Relaxed surfaces of CaPdO3 (Cmcm)

Miller indices refer to the conventional cell with roughly a = 3.1 Å, b = 9.9 Å, c = 7.3 Å. A slab's termination, or an adsorbate's site, needn't be the most stable one. Unless it was free, the lattice is the bulk crystal's, which may come from another functional.

A (130) slab (10 Ca, 30 O and 10 Pd atoms), relaxed in r2SCAN:
50
Lattice="6.7617 0 0 0 7.3668 0 0 0 25.125" pbc="T T F"
O 4.133 1.842 7.475
Ca 1.763 1.842 7.584
O 6.58 0.33 7.879
O 6.58 3.353 7.879
Pd 4.658 0.046 8.122
Pd 4.658 3.637 8.122
O 2.619 3.97 8.326
O 2.619 7.08 8.326
Ca 0.821 5.525 8.371
O 5.278 5.525 8.485
O 1.956 1.842 9.804
Ca 6.449 1.842 9.761
O 4.482 0.335 10.057
O 4.482 3.348 10.057
Pd 2.499 3.686 10.322
Pd 2.499 7.364 10.322
O 0.542 4.036 10.567
O 0.542 7.014 10.567
O 3.104 5.525 10.798
Ca 5.423 5.525 10.789
O 6.57 1.842 12.043
Ca 4.289 1.842 12.072
O 2.375 0.343 12.354
O 2.375 3.341 12.354
Pd 0.384 0 12.562
Pd 0.384 3.683 12.562
O 5.155 4.026 12.771
O 5.155 7.024 12.771
O 0.959 5.525 13.082
Ca 3.24 5.525 13.053
Ca 2.107 1.842 14.336
O 4.425 1.842 14.327
O 0.225 0.353 14.558
O 0.225 3.331 14.558
Pd 5.031 0.003 14.803
Pd 5.031 3.68 14.803
O 3.048 4.018 15.068
O 3.048 7.032 15.068
O 5.574 5.525 15.321
Ca 1.08 5.525 15.364
O 2.252 1.842 16.64
O 4.91 0.287 16.799
Ca 6.709 1.842 16.754
O 4.91 3.396 16.799
Pd 2.871 3.729 17.003
Pd 2.871 7.321 17.003
O 0.95 4.014 17.246
O 0.95 7.036 17.246
Ca 5.766 5.525 17.541
O 3.397 5.525 17.65

A (011) slab (8 Ca, 24 O and 8 Pd atoms), relaxed in r2SCAN:
40
Lattice="3.0957 0 0 0 12.2842 0 0 0 25.9476" pbc="T T F"
O 0 5.034 7.499
O 1.548 2.553 7.622
O 0 8.328 7.979
Ca 1.548 6.34 8.402
Pd 1.548 9.514 8.466
Pd 0 3.425 8.552
Ca 1.548 0.43 8.723
O 0 10.86 8.684
O 1.548 4.266 9.609
O 0 1.693 9.665
O 0 6.629 10.378
O 1.548 9.172 10.452
O 1.548 12.24 11.084
Ca 0 4.315 11.433
Pd 1.548 7.413 11.42
Ca 0 10.449 11.55
Pd 0 1.199 11.584
O 1.548 2.428 12.044
O 1.548 5.688 12.42
O 0 8.217 12.491
O 0 0.724 13.527
O 1.548 10.48 13.457
O 0 3.985 13.903
Pd 1.548 5.213 14.363
Ca 1.548 8.248 14.398
Ca 1.548 2.097 14.514
Pd 0 11.284 14.528
O 0 6.456 14.863
O 0 9.525 15.496
O 1.548 12.068 15.57
O 0 2.147 16.338
O 1.548 4.72 16.283
Ca 0 5.982 17.224
O 1.548 7.837 17.264
Pd 1.548 2.988 17.395
Ca 0 0.073 17.545
Pd 0 9.183 17.481
O 1.548 10.368 17.968
O 0 3.86 18.326
O 1.548 1.379 18.448

A (001) slab (4 Ca, 12 O and 4 Pd atoms), relaxed in r2SCAN with the first 7 atoms held:
20
Lattice="3.0957 0 0 1.5479 4.9151 0 0 0 28.2601" pbc="T T F"
O 3.096 3.642 12.687
Pd 0 0 13.035
O 1.548 1.274 13.383
Ca 3.096 2.473 14.877
O 1.548 4.143 14.877
O 1.548 1.274 16.37
Pd 0 0 16.718
O 1.548 4.099 7.471
Ca 3.096 2.566 7.726
O 1.548 1.179 8.891
Pd 1.548 4.84 9.324
O 3.096 3.593 9.749
O 3.096 0.76 11.177
Ca 1.548 2.408 11.234
O 3.096 3.649 17.073
O 3.096 0.824 18.525
Ca 1.548 2.501 18.684
O 3.096 3.699 20.021
Pd 3.096 0.045 20.299
O 1.548 1.209 20.716

A (131) slab (20 Ca, 60 O and 20 Pd atoms), relaxed in r2SCAN:
100
Lattice="7.9908 0 0 -3.5979 13.036 0 0 0 25.7805" pbc="T T F"
O 2.903 3.521 7.881
O 1.178 9.911 7.939
Pd 4.148 2.075 8.085
O 5.377 0.629 8.444
O 3.463 7.334 8.434
O 0.439 3.058 8.536
Ca 4.242 5.293 8.472
O 6.043 6.624 8.524
O -1.258 9.403 8.523
Ca 2.504 11.575 8.547
O -0.031 0.113 8.596
O 5.745 3.481 8.644
Ca -0.028 5.362 8.59
Ca -1.78 11.638 8.59
Pd 6.997 1.794 8.705
Pd 5.098 8.354 8.702
O 4.226 10.18 8.785
O 2.585 1.077 9.013
O 0.617 7.449 9.49
Pd 2.086 2.994 9.605
Pd 0.425 9.368 9.56
O 1.809 4.925 10.025
O 0.137 11.391 9.953
Ca 2.653 7.069 10.547
O 6.442 1.904 10.629
O 4.712 8.438 10.627
Ca 4.508 0.454 10.652
O 3.825 2.725 10.683
Pd 5.536 3.726 10.731
O -0.739 4.769 10.695
O 2.132 9.288 10.662
O -2.419 11.314 10.749
Ca 0.614 0.48 10.811
Ca -1.292 7 10.806
Pd 3.859 10.276 10.779
O 4.634 5.528 10.851
O 2.951 12.069 10.911
O 1.198 2.715 11.455
O -0.535 9.244 11.451
Pd 0.925 4.708 11.817
Pd -0.745 11.215 11.785
O 2.591 0.178 12.133
O 0.665 6.674 12.195
O 5.281 3.819 12.739
Ca 3.267 2.375 12.839
O 2.641 4.576 12.83
Ca 1.461 8.878 12.792
O 3.542 10.329 12.802
O 0.953 11.098 12.832
Ca 7.318 2.353 12.942
Pd 4.337 5.626 12.865
O 6.033 6.666 12.948
Pd 2.65 12.139 12.915
O 7.943 0.153 12.951
O 5.304 0.909 13.041
O 3.444 7.436 12.979
Ca 5.526 8.887 12.988
O 0.003 4.55 13.647
O -1.669 11.09 13.586
Pd 1.669 0.02 13.963
Pd -0.259 6.55 13.995
O 1.396 2.013 14.325
O -0.469 8.521 14.33
O 4.036 5.695 14.87
O 2.353 12.236 14.929
Pd 5.049 1.003 15.05
Ca 1.98 4.249 14.97
O 1.415 6.45 15.032
Pd 3.128 7.489 15.002
Ca 0.288 10.764 14.974
O 6.76 2.004 15.097
Ca 6.076 4.275 15.128
O 4.855 8.477 15.119
O -0.265 12.995 15.085
O 4.142 2.825 15.151
O 2.275 9.326 15.154
Ca 4.333 10.696 15.234
O -1.141 6.374 15.827
O -2.813 12.84 15.755
Pd 0.508 1.734 16.175
Pd -1.429 8.396 16.221
O -1.621 10.315 16.291
O 0.009 3.652 16.767
O 2.761 7.585 16.995
O 4.839 1.247 17.137
Pd 3.588 2.935 17.075
Pd 1.888 9.411 17.078
O 2.154 1.67 17.245
O 2.625 4.615 17.184
Ca 0.776 6.127 17.19
Ca 4.483 6.19 17.233
Ca -0.976 12.403 17.191
O 5.208 4.099 17.337
O 0.254 8.361 17.257
O 3.524 10.43 17.347
O 0.944 11.14 17.257
Ca 2.745 12.472 17.309
Pd 6.436 2.654 17.695
O 5.808 7.853 17.842
O -0.309 1.207 17.9
